Relaxed point defects in ZnSeAlAs (Pmn21)

Each is one defect in a periodic cell, named by the atoms that it adds and removes. Nearby atoms may have rearranged, and its site needn't be the most stable one. Unless it was free, the lattice is the bulk crystal's, which may come from another functional.

One Se vacancy (Al12As12Se11Zn12, charge +2), relaxed in r2SCAN+rVV10:
47
Lattice="0 7.9793 -5.6581 0 7.9793 5.6581 11.985 0 0" pbc="T T T"
Se 1.995 6.964 -4.207
Se 5.991 7.004 -4.188
Se 9.989 6.962 -4.207
Zn 2.422 9.058 -3.116
Zn 9.559 9.056 -3.114
Al 5.994 4.954 -2.886
Al 9.934 4.949 -2.821
Al 2.05 4.952 -2.822
Zn 5.985 9.047 -2.806
As 0 4.97 -1.51
As 4.032 4.992 -1.465
As 7.954 4.989 -1.462
As 0 13.002 -1.515
As 4.027 12.98 -1.461
As 7.96 12.979 -1.461
Se 3.994 8.955 -1.322
Se 7.981 8.954 -1.325
Al 0 2.997 -0.054
Al 4.018 3.031 -0.039
Al 7.964 3.027 -0.038
Zn 4.026 6.866 0.007
Zn 7.963 6.866 0.006
Al 4.018 11.032 -0.035
Al 7.966 11.03 -0.036
Zn 4.024 14.883 -0.006
Zn 7.961 14.88 -0.004
Zn 11.983 14.903 -0.004
Al 0 11.409 0.243
Zn 0.003 6.497 0.279
As 1.988 3.047 1.339
As 9.995 3.043 1.338
As 5.99 2.97 1.379
As 2.035 10.946 1.385
As 9.949 10.943 1.385
As 5.992 10.951 1.37
Se 2.025 7.005 1.471
Se 5.994 7.002 1.47
Se 9.963 7.002 1.469
Al 2.051 4.967 2.833
Al 5.993 4.954 2.778
Al 9.935 4.964 2.832
Zn 5.991 9.052 2.845
Zn 1.996 9.048 2.872
Zn 9.986 9.044 2.87
Se 3.992 8.964 4.298
Se 7.991 8.96 4.299
Se 11.983 8.953 4.291

One Se vacancy (Al12As12Se11Zn12, charge -2), relaxed in r2SCAN+rVV10:
47
Lattice="0 7.9793 -5.6581 0 7.9793 5.6581 11.985 0 0" pbc="T T T"
Se 2.015 6.927 -4.216
Se 5.99 6.948 -4.181
Se 10.024 7.132 -4.053
Al 1.91 4.821 -2.978
Al 5.953 4.914 -2.8
Al 9.988 5.026 -2.842
Zn 6.049 9.034 -2.806
Zn 1.627 8.793 -2.439
Zn 10.537 9.649 -2.121
As 3.894 4.88 -1.472
As 0.012 5.003 -1.458
As 3.982 12.917 -1.494
As 8.028 13.001 -1.478
As 11.95 13.057 -1.468
As 7.976 4.99 -1.43
Se 4.04 8.905 -1.386
Se 8.06 9.004 -1.371
Zn 0.574 7.324 -0.776
Al 11.713 10.89 -0.291
Al 3.942 10.929 -0.052
Al 8.017 3.009 0.011
Al 11.978 3.048 0.018
Zn 3.992 6.846 -0.021
Zn 8.045 6.947 0.018
Al 7.971 11.015 -0.016
Zn 3.982 14.821 -0.018
Al 3.897 2.952 0.069
Zn 8.087 14.859 0.085
Zn 11.941 14.906 0.055
As 1.829 10.843 1.175
Se 10.116 7.075 1.32
As 5.981 2.966 1.365
As 10.001 2.964 1.439
Se 1.985 6.936 1.41
As 5.943 10.967 1.36
As 9.935 11.031 1.413
As 1.908 2.795 1.539
Se 5.995 6.971 1.46
Al 10.02 5.07 2.7
Al 1.945 4.914 2.79
Al 6.009 4.938 2.817
Zn 1.947 9.014 2.761
Zn 5.967 9.049 2.834
Zn 9.96 9.042 2.786
Se 3.948 8.94 4.292
Se 7.97 8.948 4.313
Se 11.963 8.992 4.295

One Se vacancy (Al12As12Se11Zn12, charge -1, atomic moments summing to 0.5 μB), relaxed in r2SCAN+rVV10:
47
Lattice="0 7.9793 -5.6581 0 7.9793 5.6581 11.985 0 0" pbc="T T T"
Se 5.997 6.949 -4.163
Se 1.991 6.969 -4.171
Se 10.039 7.136 -4.036
Al 1.925 4.849 -2.953
Al 10.005 4.996 -2.865
Al 5.965 4.899 -2.802
Zn 6.026 9.031 -2.807
Zn 1.601 8.857 -2.474
Zn 10.504 9.388 -2.296
As 3.911 4.89 -1.464
As 0.011 5.032 -1.459
As 3.971 12.954 -1.489
As 8.033 13.021 -1.473
As 11.957 13.024 -1.474
As 8 4.961 -1.44
Se 3.967 8.919 -1.39
Se 8.076 8.99 -1.372
Zn 0.334 7.341 -0.602
Al 11.784 10.866 -0.282
Al 3.942 10.956 -0.058
Al 8.016 2.989 0.022
Al 0.002 3.061 0.017
Zn 3.994 6.858 -0.021
Zn 8.054 6.921 0.007
Al 7.968 11.018 -0.038
Zn 3.983 14.846 0.011
Al 3.922 2.954 0.064
Zn 8.078 14.883 0.091
Zn 11.945 14.894 0.057
As 1.856 10.868 1.204
Se 10.135 7.072 1.311
As 5.948 10.959 1.345
As 5.988 2.973 1.387
Se 1.969 6.972 1.388
Se 6.005 6.976 1.443
As 9.952 10.992 1.362
As 1.919 2.824 1.523
As 10.019 2.966 1.45
Al 10.021 5.064 2.711
Al 1.95 4.937 2.773
Al 6.006 4.96 2.824
Zn 1.963 9.026 2.777
Zn 5.976 9.044 2.825
Zn 9.983 9.04 2.791
Se 3.96 8.941 4.295
Se 7.987 8.944 4.303
Se 11.975 8.993 4.303

One Se vacancy (Al12As12Se11Zn12, charge -3, atomic moments summing to 0.4 μB), loosely relaxed in r2SCAN+rVV10:
47
Lattice="0 7.9793 -5.6581 0 7.9793 5.6581 11.985 0 0" pbc="T T T"
Se 5.992 6.949 -4.191
Se 2.002 7.01 -4.139
Se 9.997 7.081 -4.074
Al 1.927 4.878 -2.947
Al 10.019 4.954 -2.886
Al 5.979 4.918 -2.805
Zn 6.024 9.036 -2.808
Zn 1.509 9.111 -2.194
Zn 10.504 9.434 -2.071
As 3.93 4.909 -1.473
As 0.006 5.002 -1.457
As 3.972 12.922 -1.495
As 8.025 12.964 -1.477
As 11.968 13.073 -1.463
As 8.008 4.967 -1.447
Se 4.027 8.928 -1.385
Se 8.008 8.975 -1.364
Zn 0.252 7.42 -0.882
Al 11.885 10.809 -0.454
Al 3.905 2.97 0.045
Al 8.049 2.999 0.018
Al 11.977 3.052 0.011
Zn 3.96 6.871 -0.022
Zn 8.031 6.917 0.018
Al 3.96 10.941 -0.034
Al 8.014 10.984 -0.009
Zn 3.925 14.8 0.022
Zn 8.085 14.844 0.055
Zn 11.966 14.9 0.087
As 1.871 10.901 1.221
Se 10.083 7.023 1.344
As 10.046 10.979 1.32
As 5.988 2.967 1.353
Se 1.94 6.971 1.366
As 5.978 10.962 1.366
As 1.927 2.846 1.511
As 10.015 2.905 1.467
Se 5.979 6.962 1.465
Al 10.03 5.017 2.723
Al 6.002 4.929 2.823
Al 1.94 4.967 2.756
Zn 1.962 9.024 2.75
Zn 5.975 9.041 2.845
Zn 10.012 9.038 2.763
Se 3.956 8.925 4.303
Se 8.002 8.945 4.294
Se 0 8.98 4.307

One As vacancy (Al12As11Se12Zn12, charge +3), relaxed in r2SCAN+rVV10:
47
Lattice="0 7.9793 -5.6581 0 7.9793 5.6581 11.985 0 0" pbc="T T T"
Zn 0.002 7.433 -5.256
Se 2.057 6.984 -4.178
Se 5.992 6.987 -4.198
Se 9.932 6.981 -4.182
Al 5.995 4.958 -2.852
Zn 5.993 9.043 -2.858
Al 2.009 4.957 -2.818
Al 9.978 4.954 -2.821
Zn 2.082 9.041 -2.779
Zn 9.903 9.037 -2.781
As 0 4.994 -1.492
As 4.003 4.984 -1.46
As 7.987 4.981 -1.459
Se 0 8.931 -1.407
Se 4.033 8.933 -1.357
Se 7.954 8.934 -1.356
As 4.007 12.982 -1.403
As 7.981 12.98 -1.405
Al -0.001 3.064 -0.065
Al 4.027 3.022 -0.034
Al 7.96 3.018 -0.034
Zn 0.008 6.854 -0.021
Zn 4.03 6.885 -0.005
Zn 7.958 6.884 -0.006
Al 4.036 10.954 -0.049
Al 7.95 10.954 -0.048
Zn 4.037 14.941 -0.011
Zn 7.947 14.938 -0.01
Al 0.001 10.533 0.325
As 1.976 2.925 1.352
As 10.008 2.923 1.352
As 5.993 2.998 1.389
As 2.059 10.993 1.373
As 5.992 10.982 1.365
As 9.926 10.987 1.373
Se 1.978 7.034 1.467
Se 5.995 6.991 1.479
Se 10.016 7.03 1.463
Al 2.462 4.954 2.471
Al 9.527 4.954 2.472
Al 5.994 4.963 2.815
Zn 5.992 9.067 2.796
Zn 2.076 9.085 2.879
Zn 9.908 9.079 2.878
Se -0.001 8.98 4.251
Se 4.033 8.976 4.295
Se 7.951 8.972 4.294

One As vacancy (Al12As11Se12Zn12, charge -3), loosely relaxed in r2SCAN+rVV10:
47
Lattice="0 7.9793 -5.6581 0 7.9793 5.6581 11.985 0 0" pbc="T T T"
Se 1.91 6.958 -4.29
Se 10.077 6.951 -4.29
Se 5.993 7.016 -4.145
Al 1.97 4.977 -2.909
Al 10.018 4.966 -2.911
Zn 1.938 8.982 -2.899
Zn 10.063 8.978 -2.901
Al 5.993 4.964 -2.798
Zn 5.997 9.088 -2.758
As 3.96 5.005 -1.451
As 8.029 4.998 -1.453
As 0.001 4.999 -1.447
As 4.041 12.969 -1.441
As 7.948 12.973 -1.436
Se 0.008 8.897 -1.349
Se 3.969 8.979 -1.335
Se 8.024 8.977 -1.335
Zn 0.01 14.358 -1.075
Al 11.979 11.327 -0.641
Al 11.984 3.046 0.026
Al 3.928 3.055 0.037
Al 8.059 3.052 0.041
Al 3.981 11.04 0.028
Al 8 11.037 0.032
Zn 3.963 14.867 0.047
Zn 0.005 6.878 0.089
Zn 3.904 6.909 0.064
Zn 8.085 6.901 0.058
Zn 8.023 14.866 0.051
As 1.869 11.045 1.229
As 10.112 11.026 1.235
As 5.993 2.999 1.368
As 5.988 10.956 1.432
As 1.961 3.076 1.49
As 10.026 3.078 1.497
Se 5.996 7.008 1.474
Se 1.98 6.921 1.594
Se 10.011 6.912 1.595
Zn 1.894 9.13 2.726
Zn 10.082 9.116 2.737
Al 5.996 4.963 2.819
Zn 5.987 9.059 2.926
Al 1.729 4.852 3.349
Al 10.263 4.857 3.36
Se 3.931 8.998 4.316
Se 8.043 8.994 4.321
Se 11.984 9.004 4.321

One As vacancy (Al12As11Se12Zn12, charge +1), relaxed in r2SCAN+rVV10:
47
Lattice="0 7.9793 -5.6581 0 7.9793 5.6581 11.985 0 0" pbc="T T T"
Se 2.051 6.969 -4.2
Se 5.993 6.992 -4.209
Se 9.931 6.966 -4.196
Al 1.987 4.914 -2.861
Al 10 4.91 -2.86
Al 5.994 4.954 -2.849
Zn 2.012 9.029 -2.796
Zn 5.986 9.027 -2.793
Zn 9.961 9.026 -2.794
As 0.001 5.016 -1.472
As 3.982 4.985 -1.467
As 8.005 4.981 -1.465
As 3.967 12.944 -1.459
As 8.02 12.947 -1.467
Se 11.979 8.967 -1.374
Se 3.985 8.928 -1.32
Se 7.988 8.927 -1.322
Al 0.006 11.192 -0.327
Zn 4.03 14.894 -0.058
Zn 7.955 14.893 -0.058
Al 3.996 3.033 -0.01
Al 7.992 3.033 -0.006
Al 0.001 3.057 -0.034
Zn 0.005 6.904 0.033
Al 4.013 10.996 -0.009
Al 7.979 10.998 -0.015
Zn 3.964 6.853 0.058
Zn 8.022 6.852 0.057
Zn 11.981 15.374 0.342
As 1.931 11.014 1.248
As 10.063 11.015 1.242
As 10.016 2.949 1.385
As 1.972 2.954 1.382
As 5.992 2.952 1.379
As 5.998 10.962 1.385
Se 5.994 6.981 1.48
Se 1.934 6.905 1.57
Se 10.058 6.906 1.564
Zn 1.987 9.083 2.736
Zn 10.003 9.083 2.728
Al 5.991 4.933 2.782
Al 1.875 4.833 2.918
Al 10.111 4.835 2.912
Zn 6.003 9.057 2.851
Se 0.001 9.009 4.241
Se 3.963 8.991 4.262
Se 8.038 8.992 4.267

One As vacancy (Al12As11Se12Zn12, charge -1), relaxed in r2SCAN+rVV10:
47
Lattice="0 7.9793 -5.6581 0 7.9793 5.6581 11.985 0 0" pbc="T T T"
Se 1.83 6.833 -4.368
Se 5.947 7.014 -4.15
Se 9.999 7.068 -4.223
Zn 1.959 8.85 -2.957
Al 2.008 4.93 -2.887
Al 10.047 5.015 -2.917
Al 6.008 4.958 -2.818
Zn 5.954 9.074 -2.763
Zn 10.065 9.133 -2.808
Al 1.78 12.525 -2.424
As 0.022 4.982 -1.46
As 8.048 4.999 -1.477
As 7.902 13.062 -1.45
As 3.984 4.983 -1.442
Se 8.007 9.022 -1.367
As 3.998 12.888 -1.417
Se 0.069 8.92 -1.349
Se 3.942 8.883 -1.318
Zn 11.312 14.524 -0.737
Al 0.364 11.195 -0.389
Al 0.003 3.037 0.028
Al 3.993 3.004 -0.01
Zn 7.963 6.933 -0.035
Al 4.073 10.941 0.032
Al 8.063 11.088 -0.035
Zn 3.937 14.809 0.042
Zn 7.949 14.955 0.047
Al 8.085 3.112 0.085
Zn 3.882 6.823 0.135
Zn 0.029 6.863 0.067
As 10.224 11.164 1.112
As 2.007 2.908 1.399
As 6.008 2.988 1.375
Se 9.944 7.122 1.425
As 2.055 10.898 1.386
As 6.089 10.957 1.406
Se 5.972 7.016 1.486
As 10.082 3.218 1.573
Se 1.878 6.74 1.724
Zn 10.129 9.268 2.665
Al 5.941 4.961 2.798
Zn 1.963 8.96 2.835
Zn 6.062 9.076 2.916
Al 10.06 5.299 3.069
Se 4.006 8.931 4.313
Se 11.946 8.978 4.307
Se 8.127 9.076 4.319

One As vacancy (Al12As11Se12Zn12, charge -2, atomic moments summing to 0.4 μB), loosely relaxed in r2SCAN+rVV10:
47
Lattice="0 7.9793 -5.6581 0 7.9793 5.6581 11.985 0 0" pbc="T T T"
Se 1.87 6.897 -4.338
Se 10.074 7.001 -4.298
Se 5.99 7.017 -4.148
Al 1.982 4.952 -2.899
Al 10.038 4.998 -2.928
Zn 1.951 8.931 -2.936
Zn 10.066 9.035 -2.873
Al 6.004 4.96 -2.811
Zn 5.968 9.085 -2.763
As 0.005 4.988 -1.452
As 3.97 4.999 -1.454
As 8.046 5.006 -1.472
As 7.93 13.017 -1.451
Se 0.036 8.895 -1.354
Se 8.017 8.993 -1.361
As 3.991 12.938 -1.43
Se 3.949 8.933 -1.329
Zn 11.744 14.402 -0.885
Al 0.194 11.227 -0.484
Al 0.007 3.036 0.027
Al 3.942 3.045 0.026
Zn 8.013 6.919 0.016
Al 4.025 10.996 0.024
Al 8.03 11.059 -0.014
Zn 3.965 14.842 0.049
Zn 8.005 14.91 0.037
Al 8.066 3.087 0.06
Zn 0.021 6.87 0.079
Zn 3.889 6.868 0.098
As 10.162 11.088 1.169
As 1.969 10.958 1.318
As 5.992 3 1.372
As 6.038 10.954 1.413
As 1.969 3.03 1.477
As 10.052 3.133 1.524
Se 5.976 7.014 1.486
Se 9.974 7.006 1.51
Se 1.93 6.836 1.658
Zn 10.096 9.183 2.7
Al 5.955 4.964 2.816
Zn 1.934 9.035 2.792
Zn 6.019 9.073 2.926
Al 10.172 5.092 3.191
Al 1.674 4.742 3.356
Se 3.964 8.973 4.327
Se 8.087 9.041 4.315
Se 11.963 8.984 4.315

One As vacancy (Al12As11Se12Zn12, charge -4, atomic moments summing to 0.4 μB), relaxed in r2SCAN+rVV10:
47
Lattice="0 7.9793 -5.6581 0 7.9793 5.6581 11.985 0 0" pbc="T T T"
Se 1.943 6.981 -4.229
Se 5.991 7.006 -4.157
Se 10.043 6.98 -4.23
Al 1.975 4.97 -2.892
Al 10.011 4.968 -2.894
Zn 1.931 9.029 -2.87
Zn 10.064 9.028 -2.872
Al 5.991 4.962 -2.806
Zn 5.997 9.087 -2.767
As 3.937 12.962 -1.506
As 8.053 12.977 -1.501
As 0 4.998 -1.44
As 3.971 4.997 -1.444
As 8.014 4.998 -1.448
Se 0.005 8.977 -1.326
Se 3.976 8.993 -1.331
Se 8.015 8.994 -1.329
Zn 0.022 14.231 -0.824
Al 11.984 11.477 -0.541
Al 3.936 3.032 0.028
Al 8.049 3.033 0.027
Al 11.98 2.997 -0.013
Zn 0.002 6.926 0.042
Al 3.959 11.069 0.014
Al 8.024 11.075 0.013
Zn 3.949 14.823 0.026
Zn 8.035 14.834 0.034
Zn 3.911 6.913 0.056
Zn 8.078 6.912 0.053
As 1.886 11.021 1.279
As 10.097 11.017 1.28
As 5.993 3.001 1.373
As 1.962 3.061 1.439
As 10.019 3.069 1.449
As 5.99 10.975 1.398
Se 1.977 6.927 1.549
Se 10.012 6.929 1.547
Se 5.995 6.988 1.474
Zn 1.898 9.093 2.745
Zn 10.082 9.091 2.749
Al 5.997 4.952 2.878
Zn 5.988 9.053 2.88
Al 1.521 4.853 3.267
Al 10.475 4.864 3.278
Se 11.982 8.931 4.327
Se 3.956 8.976 4.307
Se 8.022 8.976 4.305

One Zn vacancy (Al12As12Se12Zn11, charge -2), relaxed in r2SCAN+rVV10:
47
Lattice="0 7.9793 -5.6581 0 7.9793 5.6581 11.985 0 0" pbc="T T T"
Se 1.995 6.996 -4.182
Se 5.993 6.994 -4.191
Se 9.993 7 -4.182
Al 1.905 4.936 -2.815
Al 10.082 4.938 -2.815
Al 5.994 4.951 -2.836
Zn 1.898 9.091 -2.797
Zn 5.989 9.067 -2.804
Zn 10.085 9.091 -2.793
As 3.979 4.991 -1.477
As 8.008 4.992 -1.477
As 0.002 12.97 -1.468
As 3.987 12.963 -1.465
As 8 12.962 -1.468
As 0.001 5.173 -1.362
Se 3.98 8.958 -1.356
Se 8.002 8.96 -1.359
Se 0.001 8.89 -1.296
Al 0.001 3.122 -0.091
Al -0.001 10.954 -0.083
Al 3.98 3.039 -0.017
Al 8.006 3.039 -0.017
Al 3.978 11 -0.014
Al 8.007 11 -0.014
Zn 0.001 14.884 -0.006
Zn 3.972 14.871 0.009
Zn 8.015 14.868 0.008
Zn 3.913 6.874 0.06
Zn 8.073 6.875 0.059
As 1.984 3.003 1.364
As 5.993 2.997 1.37
As 10.002 3.002 1.364
Se 1.919 6.982 1.422
Se 10.068 6.981 1.421
As 1.981 10.967 1.367
As 5.993 10.964 1.371
As 10.003 10.968 1.368
Se 5.994 6.988 1.454
Al 1.992 5.017 2.768
Al 5.993 4.966 2.818
Al 9.997 5.016 2.768
Zn 1.99 8.987 2.774
Zn 5.999 9.044 2.845
Zn 10.005 8.986 2.773
Se 0.002 8.987 4.3
Se 3.99 8.969 4.301
Se 8.003 8.967 4.303

One Zn vacancy (Al12As12Se12Zn11, charge -1, atomic moments summing to 0.5 μB), relaxed in r2SCAN+rVV10:
47
Lattice="0 7.9793 -5.6581 0 7.9793 5.6581 11.985 0 0" pbc="T T T"
Se 2.004 7.028 -4.189
Se 5.996 7.012 -4.177
Se 9.988 7.035 -4.189
Al 2.06 4.984 -2.882
Al 9.924 4.997 -2.876
Al 5.992 4.967 -2.841
Zn 1.909 9.101 -2.761
Zn 5.994 9.083 -2.79
Zn 10.078 9.109 -2.76
As 0.002 4.868 -1.57
As 0.003 12.96 -1.471
As 3.988 12.974 -1.459
As 8 12.977 -1.461
As 4.011 5.015 -1.438
As 7.973 5.022 -1.436
Se 0.001 8.869 -1.286
Se 3.984 8.97 -1.345
Se 8.004 8.975 -1.344
Al 11.984 10.953 -0.084
Al 0 2.997 0.024
Al 3.987 3.024 -0.024
Al 7.997 3.028 -0.025
Al 3.99 11.012 -0.013
Al 8.001 11.017 -0.012
Zn 0.006 14.86 -0.004
Zn 3.999 14.883 0.006
Zn 7.993 14.887 0.005
Zn 3.932 6.91 0.084
Zn 8.056 6.917 0.088
As 2.01 3.004 1.388
As 5.993 2.999 1.37
As 9.974 3.008 1.388
Se 1.894 6.963 1.385
Se 10.094 6.969 1.39
As 1.979 10.968 1.372
As 5.996 10.981 1.377
As 10.009 10.976 1.381
Se 5.993 7.002 1.475
Al 1.998 5.028 2.777
Al 5.993 4.97 2.82
Al 9.993 5.031 2.778
Zn 1.984 8.971 2.758
Zn 9.998 8.975 2.762
Zn 5.991 9.061 2.844
Se -0.001 8.965 4.297
Se 3.978 8.966 4.287
Se 8.004 8.969 4.286

One Al vacancy (Al11As12Se12Zn12, charge -3), loosely relaxed in r2SCAN+rVV10:
47
Lattice="0 7.9793 -5.6581 0 7.9793 5.6581 11.985 0 0" pbc="T T T"
Se 1.984 7.009 -4.191
Se 5.992 6.993 -4.175
Se 9.997 7.011 -4.187
Zn 1.99 9.185 -2.897
Zn 9.979 9.192 -2.898
Al 1.883 4.985 -2.81
Al 5.991 4.956 -2.807
Al 10.097 4.986 -2.811
Zn 5.985 9.089 -2.814
As 3.966 4.974 -1.468
As 8.015 4.978 -1.468
As 0 12.962 -1.472
As 3.979 12.976 -1.456
As 8.005 12.978 -1.456
As 11.981 4.788 -1.355
Se 11.979 8.966 -1.356
Se 3.987 8.97 -1.342
Se 7.989 8.973 -1.344
Zn -0.001 6.804 -0.102
Zn 11.979 14.949 -0.106
Zn 3.967 6.874 0.012
Zn 8.017 6.877 0.013
Al 3.977 11.016 -0.001
Al 8.005 11.018 -0.002
Al 11.983 11.006 -0.026
Zn 3.963 14.894 0.018
Zn 8.023 14.896 0.017
Al 3.889 3.044 0.078
Al 8.093 3.048 0.077
As 1.78 3.007 1.221
As 10.2 3.014 1.221
As 5.991 3.007 1.357
As 1.991 10.972 1.389
As 5.991 10.977 1.381
As 9.99 10.971 1.389
Se 1.985 6.975 1.474
Se 5.992 7 1.488
Se 9.998 6.975 1.473
Al 1.991 4.845 2.746
Al 9.993 4.85 2.747
Al 5.992 4.944 2.834
Zn 1.874 9.033 2.87
Zn 10.108 9.033 2.872
Zn 5.991 9.078 2.89
Se 3.976 8.986 4.313
Se 8.007 8.988 4.312
Se -0.001 9.055 4.369

One Al vacancy (Al11As12Se12Zn12, charge -2, atomic moments summing to 0.5 μB), relaxed in r2SCAN+rVV10:
47
Lattice="0 7.9793 -5.6581 0 7.9793 5.6581 11.985 0 0" pbc="T T T"
Se 1.963 6.97 -4.166
Se 5.994 7 -4.186
Se 10.02 6.968 -4.143
Zn 1.955 9.169 -2.947
Zn 10.014 9.173 -2.931
Al 1.96 4.927 -2.795
Al 10.034 4.911 -2.782
Al 5.998 4.957 -2.848
Zn 5.983 9.078 -2.809
As 4.01 4.985 -1.462
As 7.981 4.977 -1.452
As 3.973 12.976 -1.46
As 8.002 12.976 -1.457
As 11.976 12.952 -1.489
Se 3.954 8.981 -1.38
Se 8.012 8.978 -1.375
Se 11.982 8.968 -1.377
As 0.015 4.886 -1.325
Zn 11.973 14.922 -0.099
Al 3.942 3.042 0.038
Zn 0.001 6.878 -0.01
Zn 3.967 6.897 0.003
Zn 8.018 6.896 0.005
Al 3.973 11.01 -0.012
Al 8.004 11.01 -0.01
Al 11.982 11.008 -0.027
Zn 3.959 14.891 0.023
Zn 8.031 14.889 0.027
Al 8.05 3.036 0.057
As 10.161 3.043 1.19
As 1.836 3.061 1.189
As 5.989 2.998 1.373
As 1.986 10.944 1.391
As 9.994 10.94 1.392
As 5.988 10.961 1.369
Se 2 7.006 1.488
Se 5.991 6.997 1.469
Se 9.984 6.996 1.488
Al 1.986 4.894 2.747
Al 9.982 4.873 2.741
Al 5.989 4.95 2.828
Zn 1.87 9.039 2.913
Zn 10.101 9.032 2.913
Zn 5.991 9.058 2.874
Se 3.982 8.98 4.314
Se 7.993 8.978 4.318
Se 11.979 9.049 4.412

One interstitial Se atom (Al12As12Se13Zn12, charge -2), relaxed in r2SCAN+rVV10:
49
Lattice="0 7.9793 -5.6581 0 7.9793 5.6581 11.985 0 0" pbc="T T T"
Se 5.923 7.046 -4.282
Se 1.959 6.941 -4.192
Se 9.983 6.917 -4.241
Al 5.753 4.884 -3.184
Al 9.865 4.913 -2.901
Zn 1.961 9.03 -2.88
Zn 5.983 9.127 -2.913
Al 1.873 4.887 -2.844
Zn 10.083 8.835 -2.754
As 7.68 4.858 -1.878
As 3.931 4.96 -1.566
Se 3.98 8.906 -1.461
As 8.04 12.98 -1.46
As 11.864 4.941 -1.444
Se 7.959 8.969 -1.44
As 0.058 12.853 -1.387
As 4.047 12.951 -1.433
Se 0.066 8.864 -1.304
Zn 7.494 6.83 -0.429
Al 4.011 3.048 -0.052
Zn 4.069 6.84 -0.065
Al 3.909 10.915 -0.101
Al 7.971 11.002 -0.059
Zn 0.002 14.862 -0.056
Al 0.008 10.908 0.023
Zn 3.934 14.899 -0.034
Zn 7.962 14.913 -0.045
Al 8.133 3.364 0.091
Zn 11.975 6.822 0.056
Al 0 3.085 0.181
Se 9.063 5.519 0.697
As 5.903 10.828 1.213
As 6.016 3.06 1.312
As 9.954 10.922 1.343
As 2.075 3.034 1.42
Se 2.176 6.915 1.419
As 1.987 10.87 1.403
Se 5.93 7.042 1.497
As 10.065 2.778 1.585
Se 11.052 7.263 2.201
Al 6.047 4.981 2.795
Al 10.072 5.022 2.776
Zn 1.9 8.934 2.846
Al 2.053 4.967 2.868
Zn 6.03 9.097 2.889
Zn 9.95 9.181 2.987
Se 3.97 8.98 4.284
Se 7.972 9.083 4.399
Se 0.074 9.102 4.51

One interstitial Se atom (Al12As12Se13Zn12, charge -1, atomic moments summing to 0.6 μB), relaxed in r2SCAN+rVV10:
49
Lattice="0 7.9793 -5.6581 0 7.9793 5.6581 11.985 0 0" pbc="T T T"
Se 5.947 7.024 -4.258
Se 1.966 6.948 -4.199
Se 9.988 6.929 -4.236
Al 5.773 4.895 -3.101
Al 1.907 4.898 -2.861
Al 9.911 4.923 -2.9
Zn 1.961 9.028 -2.874
Zn 5.967 9.121 -2.919
Zn 10.068 8.861 -2.764
As 7.746 4.868 -1.811
As 11.907 4.944 -1.458
As 3.929 4.981 -1.528
Se 7.951 9 -1.453
As 8.012 12.981 -1.469
Se 3.975 8.912 -1.446
As 0.04 12.836 -1.393
As 4.023 12.949 -1.44
Se 0.049 8.865 -1.307
Zn 7.463 6.9 -0.407
Al 3.935 10.927 -0.093
Al 4.018 3.051 -0.046
Zn 0.067 6.826 0.049
Zn 4.026 6.868 -0.031
Al 0.019 10.902 0.03
Al 7.965 11.013 -0.047
Zn 0.004 14.831 -0.045
Zn 3.954 14.875 -0.012
Zn 7.977 14.903 -0.035
Al 0.026 3.043 0.096
Al 8.122 3.291 0.076
Se 9.145 5.641 0.609
As 6.022 3.067 1.32
As 5.92 10.86 1.253
As 9.959 10.931 1.342
As 2.063 3.011 1.397
As 2.008 10.885 1.394
As 10.08 2.785 1.518
Se 2.129 6.941 1.472
Se 5.919 7.043 1.499
Se 10.824 7.186 2.124
Al 10.035 4.911 2.808
Al 6.014 4.982 2.801
Al 2.026 4.94 2.859
Zn 1.98 8.986 2.865
Zn 6.024 9.097 2.888
Zn 9.918 9.206 2.986
Se 3.996 8.97 4.311
Se 0.058 9.029 4.42
Se 7.963 9.066 4.403

One interstitial As atom (Al12As13Se12Zn12, charge +1), relaxed in r2SCAN+rVV10:
49
Lattice="0 7.9793 -5.6581 0 7.9793 5.6581 11.985 0 0" pbc="T T T"
Zn 0.081 6.956 -4.579
Se 6.016 6.967 -4.231
Se 9.815 7.007 -3.988
Se 2.348 6.982 -3.743
Al 6.014 4.945 -2.872
Al 9.94 4.899 -2.774
Zn 6.017 8.995 -2.824
Al 2.094 4.838 -2.703
Zn 9.946 9.143 -2.721
Zn 2.066 9.192 -2.673
As 11.963 12.838 -1.761
As 0.006 4.94 -1.468
As 3.974 12.966 -1.549
As 7.978 12.983 -1.535
As 4.099 4.886 -1.397
As 7.958 4.941 -1.429
Se 0.005 9.025 -1.34
Se 4.07 8.996 -1.31
Se 7.968 8.967 -1.322
Zn 0.023 6.896 -0.062
Zn 4.043 6.869 -0.064
Al 7.955 11.047 -0.074
Al 4.058 11.061 -0.062
Zn 7.988 14.868 -0.061
Al 4.09 2.91 -0.034
Al 0.003 2.967 -0.043
Al 7.964 2.968 -0.035
Zn 7.961 6.874 -0.026
Al 0 11.073 -0.009
Zn 3.956 14.842 -0.026
As 2.044 2.868 1.261
As 9.981 2.926 1.317
Se 2.036 6.975 1.328
As 9.95 11.048 1.298
As 2.046 11.072 1.281
As 6.026 2.924 1.403
Se 5.995 6.988 1.43
Se 9.983 7.001 1.362
As 6.007 10.982 1.356
Al 2.049 4.885 2.604
Al 9.887 4.959 2.644
Zn 2.1 9.092 2.614
Zn 9.784 9.075 2.644
Al 5.98 4.956 2.748
Zn 5.966 9.039 2.777
Se 11.908 9.127 3.907
Se 3.984 8.913 4.228
Se 7.955 8.942 4.25
As 0.932 6.995 4.6
